Relaxed structures from a DFT study of one Xe atom in hydrogenated amorphous silicon carbonitride (SiCN:H) with 21% H (modelled as Si46N32C26H28)

They can include metastable forms, forms that only their symmetry keeps from distorting, and reference structures, such as a clean host or a free molecule. Many lattices were held, and may come from another functional. Learned potentials proposed many of the starting structures, and made any amorphous part.

A cell of the film with one added Xe (26 C, 28 H, 32 N, 46 Si and 1 Xe atoms), relaxed in r2SCAN+rVV10:
133
Lattice="11.2932 -0.0652 0.0186 -0.0687 11.1147 0.2766 0.0202 0.2723 11.0325" pbc="T T T"
N 8.81 1.593 0.238
C 5.487 1.427 0.426
N 8.239 5.834 0.426
Si 1.467 2.76 0.493
N 2.667 10.985 0.538
Si 6.908 9.141 0.664
Si 9.902 2.88 0.812
C 4.562 4.474 0.844
C 5.23 9.824 0.756
Si 2.943 5.451 0.913
N 11.08 10.876 0.917
H 10.845 7.328 0.991
N 11.221 6.407 1.208
Si 4.324 8.227 1.175
H 9.188 8.97 1.274
C 8.521 9.849 1.31
C 5.99 7.327 1.421
N 0.104 2.337 1.515
Si 4.572 2.721 1.499
C 2.817 2.245 1.585
Si 5.723 0.116 1.776
Si 2.794 0.45 1.931
Si 5.648 5.372 1.939
H 10.605 4.299 2.131
Si 8.38 5.367 2.108
Si 0.026 0.685 2.177
C 9.598 3.949 2.291
N 7.006 4.384 2.335
H 2.494 2.743 2.508
N 7.048 0.351 2.698
N 3.518 8.312 2.728
C 2.268 5.748 2.826
Si 0.408 6.253 2.818
N 1.446 0.111 2.942
N 8.068 6.861 3.05
Si 8.438 10.719 3.024
C 4.199 11.118 3.139
C 5.067 2.734 3.321
Si 6.336 7.327 3.289
C 9.931 0.748 3.357
H 11.212 4.942 3.388
C 5.053 5.966 3.516
Si 6.848 3.233 3.639
Si 9.801 2.64 3.658
Si 3.497 6.863 3.678
Si 4.128 9.463 3.848
H 1.765 3.189 3.932
C 10.753 7.323 4.076
H 11.193 8.329 4.149
N 5.795 8.811 4.094
Si 4.608 1.162 4.277
N 8.226 2.563 4.304
Si 2.192 4.548 4.301
Si 4.831 4.317 4.352
Si 8.879 7.621 4.361
C 8.58 9.568 4.59
Si 1.804 11.028 4.921
N 6.322 4.11 5.003
N 2.887 9.649 5.095
Si 6.76 9.809 5.174
C 3.017 1.234 5.308
C 5.919 0.308 5.355
H 2.594 2.226 5.43
N 10.526 3.038 5.356
N 3.553 4.442 5.444
N 1.086 5.197 5.353
Si 9.712 10.992 5.35
H 6.729 1.017 5.546
N 3.522 7.129 5.463
Si 0.093 6.588 5.593
N 7.834 6.784 5.602
H 0.287 0.99 5.949
Si 8.871 2.661 5.9
Si 7.038 5.226 5.967
C 0.219 11.029 5.957
H 7.416 7.498 6.209
H 3.263 0.889 6.326
Si 2.691 8.412 6.28
N 8.934 0.913 6.406
Si 0.263 4.122 6.405
N 8.211 4.118 6.544
C 0.979 7.866 6.548
H 6.708 9.13 6.508
Si 3.905 5.812 6.558
H 5.395 11.221 6.617
H 0.315 8.708 6.674
H 0.382 10.535 6.921
N 5.674 5.696 7.025
C 10.7 5.565 7.103
Si 9.243 4.722 7.718
Xe 9.368 8.681 7.781
Si 0.844 6.584 7.871
N 1.168 3.615 7.952
H 6.736 7.806 8.027
Si 8.881 1.134 8.14
C 2.703 6.008 8.086
C 3.237 8.829 8.091
H 4.335 8.871 8.209
C 9.662 2.846 8.318
Si 6.581 6.384 8.323
H 2.888 9.852 8.303
H 4.54 3.35 8.371
H 6.49 1.04 8.527
N 8.189 5.685 8.682
N 7.35 1.234 9.037
Si 2.507 4.418 8.974
H 4.326 0.37 9.155
H 9.022 2.961 9.197
Si 11.278 3.059 9.162
N 4.166 3.781 9.221
H 10.499 10.752 9.238
Si 2.614 7.511 9.35
N 9.657 11.227 9.55
C 0.718 7.205 9.573
H 8.017 8.848 9.639
H 1.051 10.64 9.622
H 0.084 8.085 9.716
N 5.88 6.183 9.859
N 1.05 2.091 10.1
Si 5.406 4.535 10.235
Si 8.431 4.93 10.219
N 7.028 3.803 10.326
N 7.301 8.56 10.286
C 10.3 4.359 10.413
Si 1.203 0.413 10.53
Si 4.409 0.339 10.639
Si 7.168 2.104 10.571
H 4.365 6.985 10.572
C 1.792 4.743 10.826
Si 0.259 5.817 10.766
Si 9.558 0.256 11.005
Si 6.925 7.06 10.953
C 3.429 7.366 11.03

A cell of the film with one added Xe (26 C, 28 H, 32 N, 46 Si and 1 Xe atoms), relaxed in r2SCAN+rVV10:
133
Lattice="11.2932 -0.0652 0.0186 -0.0687 11.1147 0.2766 0.0202 0.2723 11.0325" pbc="T T T"
N 8.861 1.552 0.179
C 5.505 1.447 0.388
Si 1.452 2.769 0.44
N 8.226 5.74 0.412
N 2.677 10.999 0.512
Si 6.97 9.135 0.615
C 5.28 9.813 0.714
Si 9.893 2.859 0.786
C 4.573 4.477 0.849
Si 2.928 5.453 0.901
N 11.095 10.874 0.905
H 10.652 7.249 1.005
N 11.099 6.355 1.194
Si 4.358 8.225 1.154
H 9.222 8.938 1.324
C 8.55 9.814 1.346
C 6.035 7.32 1.394
N 0.111 2.338 1.462
C 2.828 2.267 1.546
Si 4.598 2.726 1.509
Si 5.762 0.127 1.732
Si 2.801 0.468 1.9
Si 5.662 5.344 1.935
Si 8.386 5.283 2.111
Si 0.019 0.714 2.163
H 10.6 4.198 2.239
C 9.579 3.862 2.331
N 7.001 4.326 2.345
H 2.484 2.77 2.461
N 7.09 0.387 2.644
N 3.535 8.328 2.696
C 2.241 5.755 2.801
Si 0.384 6.237 2.776
N 1.452 0.133 2.91
Si 8.464 10.724 3.025
C 4.225 11.118 3.08
N 8.046 6.771 3.192
Si 6.33 7.307 3.238
C 9.936 0.753 3.389
C 5.098 2.728 3.362
H 11.167 4.966 3.419
C 5.02 5.983 3.474
Si 3.467 6.883 3.648
Si 6.894 3.221 3.726
Si 9.722 2.619 3.802
Si 4.157 9.472 3.815
H 1.752 3.196 3.94
C 10.824 7.369 4.02
H 11.245 8.386 4.025
N 5.817 8.757 4.07
Si 4.639 1.118 4.248
Si 4.827 4.351 4.328
Si 2.175 4.559 4.298
Si 8.979 7.642 4.347
N 8.207 2.567 4.558
C 8.616 9.517 4.577
Si 1.813 11.05 4.88
N 6.347 4.265 4.953
N 2.92 9.685 5.052
Si 6.808 9.711 5.142
C 5.954 0.163 5.249
C 3.047 1.218 5.273
H 2.68 2.227 5.434
N 10.554 3.069 5.41
N 3.552 4.486 5.424
N 1.095 5.24 5.362
N 3.45 7.169 5.444
Si 9.724 10.951 5.381
H 6.783 0.843 5.461
Si 0.206 6.693 5.549
H 0.277 1.006 5.862
C 0.249 11.03 5.93
N 8.171 6.789 5.965
Si 6.978 5.224 6.067
H 3.27 0.82 6.275
Si 9.028 2.694 6.254
Si 2.689 8.502 6.273
N 8.965 0.72 6.432
Si 0.209 4.215 6.437
H 7.711 7.62 6.378
Si 3.841 5.863 6.544
H 6.802 9.057 6.489
H 5.432 11.052 6.501
N 8.289 4.314 6.642
C 0.956 8.019 6.555
H 0.18 8.778 6.674
H 0.443 10.607 6.923
N 5.626 5.831 7.013
C 10.744 5.75 7.061
Xe 5.516 2.407 7.279
Si 9.025 5.725 7.25
Si 0.827 6.737 7.872
N 1.088 3.713 7.956
C 9.64 2.518 8.147
C 2.657 6.091 8.088
H 6.484 8.026 8.06
C 3.239 8.892 8.097
Si 8.942 0.821 8.188
H 4.335 8.925 8.233
Si 6.454 6.591 8.341
H 2.897 9.919 8.302
H 8.904 3.114 8.684
N 8.14 6.055 8.682
H 6.624 0.457 8.834
Si 2.397 4.51 8.979
Si 11.164 3.017 9.069
H 4.327 0.34 9.151
N 7.449 0.925 9.2
N 4.015 3.891 9.291
H 10.565 10.437 9.307
H 4.03 2.875 9.387
Si 2.59 7.578 9.371
C 0.672 7.277 9.591
H 1.08 10.638 9.607
N 9.654 10.818 9.555
H 8.204 8.76 9.66
H 0.024 8.148 9.752
N 5.833 6.207 9.868
N 1.031 2.098 10.031
N 7.028 3.785 10.149
Si 8.431 4.944 10.062
Si 5.382 4.555 10.212
C 10.236 4.316 10.307
N 7.431 8.517 10.269
Si 1.203 0.426 10.504
Si 7.223 2.069 10.52
Si 4.419 0.324 10.632
H 4.349 6.983 10.555
Si 0.186 5.815 10.73
C 1.721 4.787 10.836
Si 6.973 7.031 10.943
C 3.426 7.379 11.031
Si 9.503 11.282 11.256

A cell of the film with one added Xe (26 C, 28 H, 32 N, 46 Si and 1 Xe atoms), relaxed in r2SCAN+rVV10:
133
Lattice="11.2932 -0.0652 0.0186 -0.0687 11.1147 0.2766 0.0202 0.2723 11.0325" pbc="T T T"
N 8.801 1.557 0.195
C 5.475 1.374 0.401
Si 1.438 2.742 0.498
N 8.259 5.815 0.457
N 2.686 10.922 0.459
Si 6.968 9.119 0.678
Si 9.875 2.844 0.815
C 4.539 4.464 0.871
Si 2.92 5.448 0.934
C 5.301 9.747 0.879
N 11.053 10.851 0.855
H 10.782 7.304 1.012
N 11.18 6.392 1.226
Si 4.347 8.178 1.206
H 9.223 8.967 1.329
C 5.997 7.258 1.442
C 8.541 9.835 1.351
N 0.08 2.306 1.514
Si 4.552 2.69 1.48
C 2.795 2.191 1.568
Si 5.743 0.078 1.786
Si 2.781 0.38 1.862
Si 5.631 5.359 1.966
Si 11.281 0.577 2.144
H 10.592 4.262 2.135
Si 8.371 5.345 2.139
C 9.584 3.916 2.304
N 6.992 4.372 2.352
H 2.471 2.652 2.513
N 7.053 0.379 2.708
N 3.511 8.288 2.734
C 2.231 5.743 2.837
Si 0.371 6.248 2.833
Si 8.428 10.72 3.049
N 8.043 6.826 3.107
N 1.329 11.09 3.085
C 4.189 11.073 3.088
C 5.057 2.732 3.308
Si 6.315 7.308 3.318
C 9.929 0.735 3.361
H 11.163 4.945 3.415
C 5.016 5.96 3.542
Si 9.783 2.619 3.677
Si 6.832 3.227 3.654
Si 3.454 6.854 3.693
H 1.713 3.209 3.929
Si 4.113 9.441 3.852
C 10.734 7.331 4.071
H 11.181 8.334 4.15
N 5.774 8.786 4.142
Si 4.577 1.146 4.184
N 8.208 2.556 4.327
Si 2.152 4.555 4.32
Si 4.8 4.308 4.367
Si 8.864 7.618 4.395
C 8.555 9.558 4.626
Si 1.724 10.976 4.781
C 2.922 1.209 5.029
N 6.303 4.128 5.008
N 2.824 9.63 5.059
Si 6.736 9.794 5.22
C 5.845 0.294 5.332
H 2.528 2.166 5.345
N 10.502 3.036 5.382
N 1.053 5.218 5.378
Si 9.686 10.974 5.358
N 3.523 4.439 5.468
N 3.415 7.135 5.476
H 6.634 1.014 5.576
Si 0.029 6.595 5.605
N 7.884 6.788 5.667
H 3.191 0.675 5.931
H 0.282 0.968 5.9
Si 8.849 2.649 5.927
C 0.2 11.007 5.911
Si 7.019 5.235 5.99
Si 2.571 8.433 6.28
N 8.909 0.884 6.396
Si 0.225 4.142 6.428
H 7.621 7.47 6.387
N 8.158 4.093 6.582
Si 3.856 5.841 6.571
C 0.835 7.91 6.589
H 6.727 9.178 6.583
H 5.283 11.192 6.57
H 0.069 8.669 6.768
H 0.412 10.504 6.862
N 5.653 5.742 7.043
C 10.639 5.574 7.107
Si 9.208 4.709 7.732
Si 0.763 6.601 7.887
Xe 3.293 1.413 8.049
N 1.109 3.691 8.002
H 6.838 7.828 8.036
Si 8.85 1.077 8.127
C 2.632 6.057 8.087
C 3.142 8.844 8.085
H 4.241 8.903 8.186
C 9.641 2.797 8.32
H 4.577 3.775 8.304
Si 6.595 6.415 8.342
H 2.779 9.855 8.301
H 6.465 0.954 8.54
N 8.184 5.681 8.71
N 7.321 1.236 9.014
Si 2.463 4.506 9.016
H 8.97 2.94 9.171
Si 11.235 3.063 9.184
N 4.171 3.987 9.22
H 10.406 10.594 9.185
Si 2.548 7.537 9.363
N 9.555 11.062 9.493
C 0.642 7.208 9.592
H 0.994 10.639 9.573
H 4.679 10.868 9.573
H -0.025 8.071 9.719
H 8.16 8.808 9.673
N 5.906 6.227 9.887
N 1.001 2.084 10.108
Si 8.421 4.916 10.242
Si 5.406 4.597 10.278
N 7.408 8.549 10.3
N 7.008 3.805 10.351
C 10.27 4.336 10.425
Si 1.189 0.39 10.49
Si 7.143 2.092 10.548
H 4.335 6.976 10.554
Si 0.213 5.809 10.787
C 1.759 4.747 10.853
Si 4.417 11.292 10.946
Si 6.97 7.06 10.977
C 3.411 7.365 11.033
Si 9.463 11.324 11.239

A cell of the film with one added Xe (26 C, 28 H, 32 N, 46 Si and 1 Xe atoms), relaxed in r2SCAN+rVV10:
133
Lattice="11.2932 -0.0652 0.0186 -0.0687 11.1147 0.2766 0.0202 0.2723 11.0325" pbc="T T T"
N 8.827 1.604 0.245
C 5.504 1.439 0.432
N 8.253 5.845 0.429
Si 1.484 2.772 0.5
N 2.683 10.998 0.546
Si 6.922 9.15 0.674
Si 9.92 2.891 0.818
C 4.58 4.487 0.849
C 5.245 9.839 0.765
Si 2.96 5.463 0.919
N 11.097 10.887 0.924
H 10.875 7.346 0.993
N 11.236 6.42 1.213
Si 4.342 8.242 1.181
H 9.202 8.981 1.28
C 8.536 9.86 1.318
C 6.014 7.347 1.428
N 0.122 2.348 1.522
Si 4.589 2.733 1.505
C 2.835 2.257 1.591
Si 5.74 0.128 1.784
Si 2.811 0.463 1.938
Si 5.668 5.384 1.943
H 10.624 4.31 2.136
Si 8.399 5.379 2.112
Si 0.043 0.696 2.184
C 9.617 3.961 2.297
N 7.025 4.394 2.339
H 2.512 2.757 2.514
N 7.065 0.364 2.705
N 3.535 8.325 2.734
C 2.285 5.759 2.831
Si 0.424 6.267 2.824
N 1.463 0.124 2.949
Si 8.455 10.731 3.031
N 8.086 6.871 3.057
C 4.216 11.131 3.147
C 5.084 2.746 3.326
Si 6.355 7.339 3.296
C 9.949 0.759 3.364
H 11.226 4.957 3.395
C 5.07 5.979 3.518
Si 6.866 3.244 3.644
Si 9.82 2.651 3.663
Si 3.514 6.875 3.683
H 1.784 3.2 3.937
Si 4.145 9.475 3.854
C 10.772 7.337 4.083
N 5.812 8.823 4.101
H 11.212 8.343 4.158
Si 4.625 1.174 4.284
N 8.245 2.574 4.309
Si 2.21 4.559 4.306
Si 4.849 4.33 4.355
Si 8.898 7.634 4.368
C 8.597 9.58 4.598
Si 1.821 11.04 4.928
N 6.342 4.125 5.005
N 2.905 9.66 5.101
Si 6.777 9.821 5.181
C 3.035 1.246 5.316
C 5.937 0.321 5.362
H 2.611 2.237 5.439
N 10.544 3.05 5.361
N 3.572 4.453 5.448
N 1.104 5.208 5.359
Si 9.729 11.003 5.357
N 3.539 7.14 5.468
H 6.748 1.029 5.55
Si 0.111 6.598 5.599
N 7.854 6.796 5.608
H 0.302 1.005 5.948
Si 8.889 2.672 5.904
Si 7.058 5.238 5.971
C 0.236 11.042 5.963
H 7.442 7.508 6.222
H 3.281 0.899 6.333
Si 2.71 8.423 6.286
N 8.952 0.926 6.412
Si 0.282 4.134 6.411
N 8.229 4.13 6.547
H 6.725 9.144 6.517
Si 3.922 5.822 6.562
C 0.997 7.878 6.554
H 5.414 11.237 6.624
H 0.332 8.721 6.673
H 0.399 10.555 6.931
N 5.691 5.705 7.029
C 10.719 5.576 7.109
Si 9.261 4.732 7.724
Xe 9.392 8.689 7.805
Si 0.861 6.597 7.878
N 1.186 3.625 7.958
H 6.75 7.812 8.03
Si 8.899 1.148 8.147
C 2.721 6.019 8.092
C 3.255 8.84 8.097
H 4.354 8.884 8.214
C 9.679 2.859 8.325
Si 6.596 6.389 8.328
H 2.904 9.862 8.309
H 4.554 3.357 8.377
H 6.506 1.069 8.525
N 8.204 5.694 8.687
N 7.366 1.242 9.043
Si 2.524 4.429 8.979
Si 0.003 3.135 9.149
H 4.342 0.382 9.162
H 9.043 2.97 9.208
N 4.182 3.791 9.226
H 10.511 10.759 9.245
Si 2.634 7.522 9.356
H 7.894 8.903 9.55
C 0.738 7.217 9.58
H 1.068 10.651 9.629
N 9.675 11.243 9.557
H 0.108 8.098 9.726
N 5.894 6.191 9.862
N 1.067 2.102 10.106
Si 5.422 4.543 10.24
Si 8.447 4.941 10.223
N 7.045 3.813 10.329
N 7.304 8.573 10.294
C 10.317 4.371 10.419
Si 1.219 0.424 10.537
Si 4.425 0.352 10.647
Si 7.186 2.114 10.578
H 4.384 6.996 10.579
C 1.809 4.755 10.832
Si 0.276 5.828 10.772
Si 9.574 0.266 11.012
Si 6.939 7.071 10.953
C 3.448 7.378 11.037

A cell of the film (26 C, 28 H, 32 N and 46 Si atoms), relaxed in r2SCAN+rVV10:
132
Lattice="11.2932 -0.0652 0.0186 -0.0687 11.1147 0.2766 0.0202 0.2723 11.0325" pbc="T T T"
N 8.833 1.535 0.146
C 5.528 1.432 0.404
Si 1.463 2.736 0.424
N 8.219 5.722 0.437
N 2.68 10.984 0.515
Si 6.953 9.121 0.647
C 5.269 9.812 0.733
Si 9.885 2.841 0.765
C 4.588 4.464 0.833
Si 2.946 5.438 0.899
N 11.086 10.855 0.906
H 10.745 7.237 0.97
N 11.154 6.328 1.18
Si 4.352 8.221 1.173
H 9.205 8.936 1.342
N 0.108 2.321 1.443
C 6.027 7.315 1.432
C 8.534 9.813 1.368
C 2.828 2.248 1.541
Si 4.596 2.71 1.492
Si 5.764 0.123 1.761
Si 2.805 0.454 1.909
Si 5.662 5.328 1.97
Si 8.384 5.277 2.137
Si 0.021 0.704 2.165
H 10.601 4.197 2.191
C 9.585 3.854 2.313
N 7.001 4.335 2.433
H 2.488 2.763 2.45
N 7.071 0.353 2.719
N 3.554 8.31 2.73
C 2.262 5.743 2.809
Si 0.399 6.222 2.777
N 1.455 0.132 2.924
Si 8.461 10.714 3.051
C 4.225 11.116 3.113
N 8.048 6.786 3.199
C 5.074 2.724 3.339
Si 6.331 7.321 3.284
C 9.939 0.749 3.388
H 11.184 4.942 3.401
C 5.05 5.956 3.541
Si 3.485 6.864 3.678
Si 9.742 2.623 3.786
Si 6.871 3.182 3.769
Si 4.159 9.469 3.847
H 1.739 3.191 3.931
C 10.818 7.356 4.017
H 11.245 8.371 4.023
N 5.82 8.785 4.138
Si 4.621 1.144 4.276
Si 2.164 4.549 4.3
Si 4.806 4.303 4.369
Si 8.971 7.641 4.368
N 8.236 2.589 4.547
C 8.614 9.525 4.611
Si 1.817 11.055 4.903
N 6.246 4.038 5.124
N 2.92 9.689 5.08
Si 6.801 9.795 5.202
C 3.035 1.246 5.302
C 5.934 0.284 5.361
H 2.631 2.245 5.428
N 10.569 3.064 5.396
N 3.521 4.469 5.449
N 1.084 5.237 5.357
Si 9.731 10.955 5.385
N 3.45 7.162 5.463
H 6.742 0.995 5.562
Si 0.195 6.684 5.551
H 0.281 1.005 5.893
C 0.25 11.032 5.947
N 8.147 6.747 5.961
Si 6.921 5.104 6.131
Si 9.049 2.679 6.241
H 3.265 0.885 6.317
Si 2.68 8.495 6.289
N 8.958 0.731 6.416
Si 0.214 4.201 6.437
H 7.673 7.57 6.376
H 6.81 9.133 6.545
Si 3.826 5.852 6.558
C 0.946 8.006 6.561
H 5.399 11.195 6.618
N 8.279 4.268 6.684
H 0.17 8.763 6.692
H 0.437 10.594 6.935
C 10.734 5.73 7.061
N 5.607 5.783 7.06
Si 9.009 5.71 7.244
N 1.12 3.687 7.942
Si 0.823 6.712 7.871
H 6.473 8.018 8.046
C 9.685 2.514 8.13
C 2.65 6.066 8.086
C 3.232 8.875 8.111
Si 8.9 0.858 8.165
H 4.328 8.917 8.24
H 2.883 9.898 8.325
H 4.482 3.354 8.352
Si 6.457 6.59 8.36
H 6.494 0.797 8.561
H 8.963 3.131 8.659
N 8.145 6.058 8.685
N 7.35 1.092 9.026
Si 2.451 4.459 8.957
H 4.354 0.369 9.144
Si 11.195 2.993 9.055
N 4.125 3.827 9.186
H 10.428 10.391 9.29
Si 2.593 7.553 9.375
C 0.682 7.25 9.589
H 1.047 10.603 9.615
N 9.553 10.835 9.564
H 8.178 8.769 9.679
H 0.03 8.114 9.767
N 5.845 6.212 9.89
N 1.032 2.067 10.024
N 7.039 3.801 10.141
Si 8.444 4.95 10.067
Si 5.401 4.54 10.189
C 10.253 4.303 10.301
N 7.424 8.508 10.303
Si 1.2 0.4 10.504
Si 7.2 2.085 10.471
Si 4.43 0.337 10.629
H 4.358 6.982 10.569
Si 0.223 5.778 10.716
C 1.777 4.745 10.805
Si 6.969 7.022 10.974
C 3.427 7.369 11.041
Si 9.488 11.274 11.271

A cell of the film with one added Xe (26 C, 28 H, 32 N, 46 Si and 1 Xe atoms), relaxed in r2SCAN+rVV10:
133
Lattice="11.2786 -0.0256 -0.1867 -0.0251 11.1966 0.0234 -0.1869 0.023 10.8884" pbc="T T T"
N 6.577 1.052 0.194
Si 1.903 2.612 0.225
Si 3.668 5.726 0.242
Si 4.715 0.84 0.301
H 2.524 8.011 0.418
Si 0.447 4.662 0.515
Si 7.074 5.464 0.471
C 0.851 1.094 0.65
C 3.532 7.666 0.664
Si 9.084 2.996 0.905
H 1.507 0.273 0.999
N 7.667 3.93 0.988
H 5.211 4.141 1.043
C 2.296 4.425 0.988
Si 6.986 8.341 1.03
N 7.695 9.957 1.01
C 5.266 5.248 1.108
H 10.335 10.496 1.339
N 10.441 4.04 1.373
N 7.809 6.837 1.411
Xe 0.182 8.228 1.383
Si 10.684 0.698 1.6
H 4.531 0.929 1.757
H 7.127 3.648 1.804
Si 7.501 0.24 1.856
C 8.922 1.443 1.964
N 5.79 8.524 2.245
H 2.577 1.288 2.353
Si 4.085 8.222 2.384
Si 2.629 3.943 2.766
Si 10.503 4.523 3.036
Si 5.19 5.479 2.978
C 2.721 2.086 3.072
Si 8.13 6.417 3.102
H 9.414 9.005 3.323
N 9.857 6.1 3.401
N 3.398 9.583 3.36
C -0.06 1.058 3.493
N 6.947 5.134 3.474
N 4.179 6.894 3.452
H 3.65 1.903 3.607
Si 9.558 1.808 3.703
C 1 4.181 3.727
N 4.075 4.357 3.669
C 6.735 10.811 3.663
Si 6.568 8.863 3.768
N 9.336 3.525 3.892
Si 1.169 2.285 4.045
C 10.025 9.01 4.237
Si 4.755 10.435 4.282
H 7.091 2.743 4.47
C 7.619 7.527 4.483
Si 10.749 10.752 4.512
Si 7.784 4.033 4.584
Si 10.584 7.209 4.578
Si 2.541 9.631 4.997
H 5.525 2.963 5.109
Si 4.315 7.422 5.099
C 5.386 8.922 5.117
C 9.394 0.718 5.197
N 0.9 6.859 5.164
Si 1.187 5.155 5.274
Si 7.682 0.037 5.352
H 5.901 1.228 5.352
H 10.546 3.776 5.424
Si 4.199 4.646 5.398
C 3.629 11.169 5.514
Si 8.799 8.424 5.597
N 1.34 2.13 5.748
N 5.171 6.029 5.687
C 0.957 10.419 5.657
H 4.099 2.443 5.886
C 4.943 3.143 6.019
Si 6.824 6.4 5.961
Si 2.042 0.636 6.083
N 6.588 1.108 6.095
C 11.111 4.424 6.11
N 2.71 5.02 6.104
C 2.961 8.162 6.106
N 9.779 7.064 6.191
C 7.863 4.887 6.326
C 7.9 9.765 6.522
Si 6.228 9.032 6.704
Si 9.686 5.373 6.809
Si 1.439 7.444 6.79
H 3.563 8.586 6.922
Si 9.771 1.012 7.012
Si 0.708 3.032 7.069
Si 5.9 2.19 7.266
N 6.685 7.478 7.33
Si 3.983 11.011 7.313
H 8.447 1.27 7.549
Si 0.624 10.248 7.538
N 10.757 2.181 7.749
N 5.088 9.785 7.694
N 0.664 8.587 7.824
N 10.261 10.716 7.787
C 2.175 0.178 7.916
Si 2.637 4.981 7.879
N 1.407 6.166 7.966
C 4.639 1.29 8.167
C 2.145 3.266 8.182
Si 8.682 10.032 8.199
Si 7.742 4.391 8.257
H -0.155 8.217 8.308
N 9.471 4.565 8.42
N 6.986 2.801 8.486
H 5.388 9.912 8.647
Si 2.966 1.711 8.738
H 4.374 6.361 8.905
H 1.157 6.529 8.882
N 8.743 8.447 8.944
H 5.138 0.794 8.998
Si 7.24 7.487 8.972
Si 10.211 3.129 9.091
H 1.605 3.559 9.092
H 3.512 8.567 9.102
C 3.839 5.457 9.234
H 6.01 5.707 9.229
N 7.636 11.087 9.229
H 4.566 4.63 9.294
C 7.081 5.688 9.475
Si 7.532 1.595 9.691
H 9.209 8.463 9.856
N 9.034 2.384 10.164
N 0.336 3.454 10.227
C 6.183 8.423 10.175
Si 4.34 8.733 10.314
H 0.398 0.837 10.501
N 3.185 1.831 10.488
Si 6.553 10.369 10.458
N 4.719 10.441 10.639
H -0.093 5.977 10.797

A cell of the film with one added Xe (26 C, 28 H, 32 N, 46 Si and 1 Xe atoms), relaxed in r2SCAN+rVV10:
133
Lattice="11.2786 -0.0256 -0.1867 -0.0251 11.1966 0.0234 -0.1869 0.023 10.8884" pbc="T T T"
N 5.004 10.539 0.068
N 6.659 1.139 0.159
Si 1.881 2.649 0.232
Si 3.659 5.654 0.328
H 0.186 6.146 0.253
Si 4.794 1.007 0.369
Si 7.083 5.472 0.478
H 2.447 7.975 0.514
C 0.818 1.123 0.581
Si 0.475 4.727 0.601
C 3.492 7.662 0.67
H 1.509 0.305 0.854
Si 9.115 3.001 0.91
N 7.701 3.947 1.001
Si 7.005 8.383 1.015
N 7.763 9.978 1.039
H 5.245 4.13 1.083
C 2.288 4.399 1.086
C 5.289 5.238 1.15
H 10.506 10.36 1.32
N 10.464 4.027 1.389
N 7.817 6.862 1.382
Si 10.716 0.617 1.562
H 4.692 1.404 1.781
H 7.134 3.643 1.789
Si 7.555 0.237 1.897
C 8.977 1.413 1.938
N 5.809 8.532 2.232
H 2.625 1.285 2.344
Si 4.103 8.223 2.362
Si 2.644 3.908 2.828
Si 10.516 4.505 3.045
Si 5.214 5.474 3.004
C 2.74 2.054 3.103
Si 8.154 6.427 3.069
H 9.471 8.967 3.253
N 3.429 9.614 3.295
C -0.039 1.004 3.449
N 9.881 6.095 3.357
N 4.2 6.897 3.426
N 6.974 5.148 3.472
Si 9.597 1.79 3.676
H 3.649 1.855 3.664
N 4.089 4.363 3.709
Si 6.591 8.874 3.747
C 6.755 10.826 3.662
C 1.001 4.123 3.753
N 9.337 3.504 3.87
Si 1.162 2.23 4.026
C 10.069 8.987 4.176
Si 4.771 10.447 4.258
H 7.077 2.75 4.445
Si 10.618 7.189 4.532
C 7.648 7.541 4.451
Si 10.757 10.733 4.479
Si 7.794 4.027 4.57
Si 2.51 9.649 4.878
N 0.908 6.769 5.135
Si 4.334 7.442 5.052
C 5.408 8.935 5.098
C 9.422 0.723 5.175
H 5.559 2.985 5.153
Si 7.706 0.063 5.342
Si 1.192 5.077 5.299
H 5.908 1.239 5.356
H 10.511 3.756 5.392
Si 4.218 4.656 5.434
C 3.631 11.16 5.485
N 5.205 6.051 5.65
Si 8.84 8.424 5.564
C 0.957 10.396 5.621
N 1.272 2.059 5.725
H 4.118 2.466 5.908
Si 6.869 6.418 5.92
C 2.892 8.175 5.939
Si 2.04 0.602 6.072
N 6.595 1.111 6.098
C 4.967 3.158 6.058
C 11.081 4.377 6.097
N 9.813 7.06 6.149
N 2.718 4.96 6.156
C 7.876 4.893 6.303
C 7.964 9.792 6.492
Si 1.437 7.365 6.744
H 3.432 8.769 6.679
Si 6.303 9.062 6.661
Si 9.695 5.38 6.789
Si 9.77 0.982 7.005
Si 0.624 2.95 7.032
Si 5.91 2.183 7.291
N 6.845 7.518 7.275
Si 4.013 11.001 7.284
H 8.421 1.144 7.512
Si 0.652 10.185 7.498
N 5.18 9.835 7.661
N 10.664 2.196 7.771
N 0.698 8.521 7.793
N 10.31 10.693 7.765
C 2.197 0.094 7.887
Si 2.561 4.802 7.941
N 1.358 6.051 7.939
C 2.04 3.089 8.121
C 4.635 1.274 8.185
Si 7.741 4.429 8.241
Si 8.715 10.054 8.2
Xe 4.157 7.151 8.317
H -0.111 8.164 8.302
N 9.466 4.639 8.422
N 7.026 2.817 8.468
H 5.473 9.887 8.626
Si 2.931 1.614 8.742
H 1.035 6.41 8.835
H 5.116 0.747 9.013
H 1.52 3.385 9.04
Si 7.265 7.545 8.975
N 8.77 8.481 8.979
Si 10.212 3.213 9.098
H 4.699 4.769 9.243
N 7.693 11.119 9.245
H 5.988 5.754 9.253
C 3.645 4.774 9.528
C 7.065 5.73 9.478
H 3.287 9.347 9.464
Si 7.588 1.637 9.682
H 3.544 3.767 9.937
H 9.206 8.537 9.904
N 9.07 2.44 10.164
N 0.351 3.605 10.216
C 6.167 8.553 10.169
H 0.337 0.913 10.427
N 3.149 1.798 10.498
Si 4.294 8.964 10.47
Si 6.604 10.464 10.514
